Relaxed structures: I-42m Cu2ZnGeS4(001) on Pnma SrH2(100)

2 cells of Cu2ZnGeS4(001) on 2 of SrH2(100), with [110] along [001]; the film is strained by +3.0% and −2.1% in the plane and −0.5% along its normal. The learned potential PET-MAD placed the film on the substrate, for up to three pairs of terminations. DFT then relaxed up to 6 Å on each side of the interface, with the rest of the substrate held and the rest of the film rigid, and the same atoms of each slab alone.

The interface (20 Cu, 10 Ge, 48 H, 40 S, 24 Sr and 10 Zn atoms), relaxed in r2SCAN+rVV10:
152
Lattice="0 7.2865 0 -7.6627 0 0 0 0 57.6" pbc="T T F"
H -4.786 4.979 6.879
H -0.955 4.979 6.879
H -4.784 0.625 7.153
H -0.952 0.625 7.153
Sr -6.697 6.364 7.749
Sr -2.866 6.364 7.749
Sr -4.786 2.851 8.1
Sr -0.955 2.851 8.1
H -6.704 4.082 8.691
H -2.873 4.082 8.691
H -6.7 1.266 9.337
H -2.869 1.266 9.337
H -4.786 5.961 9.721
H -0.955 5.961 9.721
H -4.786 3.109 10.506
H -0.955 3.109 10.506
Sr -6.702 4.469 11.076
Sr -2.87 4.469 11.076
Sr -4.787 0.79 11.168
Sr -0.956 0.79 11.168
H -6.703 6.769 11.813
H -2.872 6.769 11.813
H -6.705 2.345 12.54
H -2.873 2.345 12.54
H -4.789 4.941 12.877
H -0.958 4.941 12.877
H -4.789 0.518 13.629
H -0.958 0.518 13.629
Sr -6.705 6.466 14.222
Sr -2.873 6.466 14.222
Sr -4.789 2.823 14.355
Sr -0.958 2.823 14.355
H -6.705 4.161 14.947
H -2.873 4.161 14.947
H -6.705 1.298 15.699
H -2.873 1.298 15.699
H -4.789 5.988 16.037
H -0.958 5.988 16.037
H -4.789 3.125 16.789
H -0.958 3.125 16.789
Sr -6.705 4.463 17.381
Sr -2.873 4.463 17.381
Sr -4.789 0.82 17.514
Sr -0.958 0.82 17.514
H -6.705 6.769 18.107
H -2.873 6.769 18.107
H -6.705 2.345 18.859
H -2.873 2.345 18.859
H -4.789 4.941 19.196
H -0.958 4.941 19.196
H -4.811 0.517 19.942
H -0.94 0.515 19.957
Sr -2.881 6.48 20.509
Sr -0.939 2.834 20.649
Sr -6.702 6.409 20.581
Sr -4.81 2.827 20.658
H -2.877 4.157 21.171
H -6.704 4.122 21.386
H -2.885 1.363 21.907
H -6.7 1.261 21.989
H -4.765 5.948 22.304
H -0.988 5.921 22.303
H -4.795 3.132 23.103
H -0.952 3.118 23.078
Sr -2.868 4.462 23.531
Sr -4.71 0.796 23.739
Sr -1.053 0.758 23.686
Sr -6.716 4.179 23.986
H -2.899 6.668 24.146
H -6.692 6.582 24.452
H -2.831 2.159 24.707
H -6.769 1.739 24.898
Cu -6.742 0.297 25.75
Cu -2.817 2.999 26.039
S -0.893 3.926 26.634
S -4.834 3.799 26.678
S -4.755 0.232 26.786
S -1.074 0.184 26.773
Ge -4.855 2.019 28.092
Zn -0.971 2.053 28.106
Zn -4.807 5.636 28.125
Ge -1.005 5.678 28.071
S -6.683 2.048 29.422
S -2.993 2.053 29.402
S -2.826 5.649 29.418
S -6.816 5.67 29.39
Cu -2.912 0.216 30.743
Cu -6.746 0.202 30.751
Cu -2.913 3.841 30.782
Cu -6.745 3.872 30.773
S -4.829 0.16 31.987
S -0.996 0.26 31.988
S -0.998 3.804 31.987
S -4.827 3.903 31.988
Zn -4.832 2.032 33.366
Ge -1 2.032 33.361
Ge -4.832 5.675 33.361
Zn -1 5.675 33.366
S -6.814 2.032 34.668
S -2.849 2.03 34.667
S -6.681 5.673 34.667
S -2.983 5.675 34.668
Cu -6.742 0.208 36.025
Cu -2.913 0.21 36.024
Cu -6.744 3.854 36.024
Cu -2.911 3.852 36.025
S -0.998 0.16 37.252
S -4.827 0.26 37.253
S -4.829 3.804 37.252
S -0.996 3.903 37.253
Ge -4.832 2.032 38.627
Zn -1 2.032 38.631
Zn -4.832 5.675 38.631
Ge -1 5.675 38.627
S -6.681 2.03 39.932
S -2.983 2.032 39.934
S -6.814 5.675 39.934
S -2.849 5.673 39.932
Cu -6.744 0.21 41.289
Cu -2.911 0.208 41.29
Cu -6.742 3.852 41.29
Cu -2.913 3.854 41.289
S -4.829 0.16 42.517
S -0.996 0.26 42.518
S -0.998 3.804 42.517
S -4.827 3.903 42.518
Zn -4.832 2.032 43.896
Ge -1 2.032 43.892
Ge -4.832 5.675 43.892
Zn -1 5.675 43.896
S -6.814 2.032 45.199
S -2.849 2.03 45.197
S -6.681 5.673 45.197
S -2.983 5.675 45.199
Cu -6.738 0.209 46.551
Cu -2.906 0.209 46.575
Cu -6.737 3.852 46.575
Cu -2.907 3.852 46.551
S -0.979 0.179 47.778
S -4.838 0.254 47.778
S -4.81 3.822 47.778
S -1.006 3.897 47.778
Ge -4.827 2.037 49.147
Ge -0.996 5.68 49.147
Zn -0.996 2.038 49.215
Zn -4.827 5.681 49.215
S -3.024 1.806 50.492
S -6.632 2.283 50.496
S -6.855 5.449 50.492
S -2.8 5.926 50.496
Cu -6.757 0.222 50.776
Cu -2.925 3.866 50.776

The strained slab of I-42m Cu2ZnGeS4(001) alone (20 Cu, 10 Ge, 40 S and 10 Zn atoms), relaxed in r2SCAN+rVV10:
80
Lattice="0 7.2865 0 -7.6627 0 0 0 0 38.4" pbc="T T F"
Cu -6.75 0.177 7.017
Cu -2.919 3.82 7.017
S -1.186 0.11 7.259
S -4.652 0.244 7.258
S -5.017 3.753 7.259
S -0.821 3.888 7.258
Ge -4.835 1.998 8.665
Zn -1.003 1.999 8.652
Zn -4.834 5.642 8.651
Ge -1.003 5.642 8.665
S -6.682 1.992 9.99
S -2.987 2.008 9.989
S -2.851 5.635 9.99
S -6.818 5.651 9.989
Cu -6.749 0.178 11.349
Cu -2.917 0.178 11.337
Cu -6.748 3.822 11.337
Cu -2.917 3.821 11.349
S -4.834 0.131 12.569
S -1 0.231 12.57
S -1.003 3.774 12.569
S -4.832 3.874 12.57
Zn -4.836 2.002 13.947
Ge -1.005 2.002 13.943
Ge -4.836 5.646 13.943
Zn -1.005 5.646 13.947
S -6.819 2.002 15.25
S -2.854 2 15.249
S -6.686 5.644 15.249
S -2.988 5.646 15.25
Cu -6.747 0.179 16.606
Cu -2.918 0.181 16.606
Cu -6.749 3.824 16.606
Cu -2.916 3.822 16.606
S -1.003 0.131 17.834
S -4.832 0.231 17.835
S -4.834 3.774 17.834
S -1 3.874 17.835
Ge -4.836 2.002 19.208
Zn -1.005 2.002 19.213
Zn -4.836 5.646 19.213
Ge -1.005 5.646 19.208
S -6.686 2 20.514
S -2.988 2.002 20.515
S -6.819 5.646 20.515
S -2.854 5.644 20.514
Cu -6.749 0.181 21.871
Cu -2.916 0.179 21.871
Cu -6.747 3.822 21.871
Cu -2.918 3.824 21.871
S -4.834 0.131 23.099
S -1 0.231 23.1
S -1.003 3.774 23.099
S -4.832 3.874 23.1
Zn -4.836 2.002 24.477
Ge -1.005 2.002 24.473
Ge -4.836 5.646 24.473
Zn -1.005 5.646 24.477
S -6.819 2.002 25.78
S -2.854 2 25.779
S -6.686 5.644 25.779
S -2.988 5.646 25.78
Cu -6.743 0.18 27.133
Cu -2.912 3.823 27.133
Cu -2.91 0.18 27.157
Cu -6.742 3.823 27.157
S -0.984 0.149 28.36
S -4.842 0.224 28.36
S -4.815 3.792 28.36
S -1.011 3.867 28.36
Ge -4.832 2.007 29.729
Ge -1 5.65 29.729
Zn -1.001 2.008 29.797
Zn -4.832 5.651 29.797
S -3.029 1.776 31.074
S -6.637 2.253 31.077
S -6.86 5.419 31.074
S -2.805 5.897 31.077
Cu -6.761 0.193 31.358
Cu -2.93 3.836 31.358
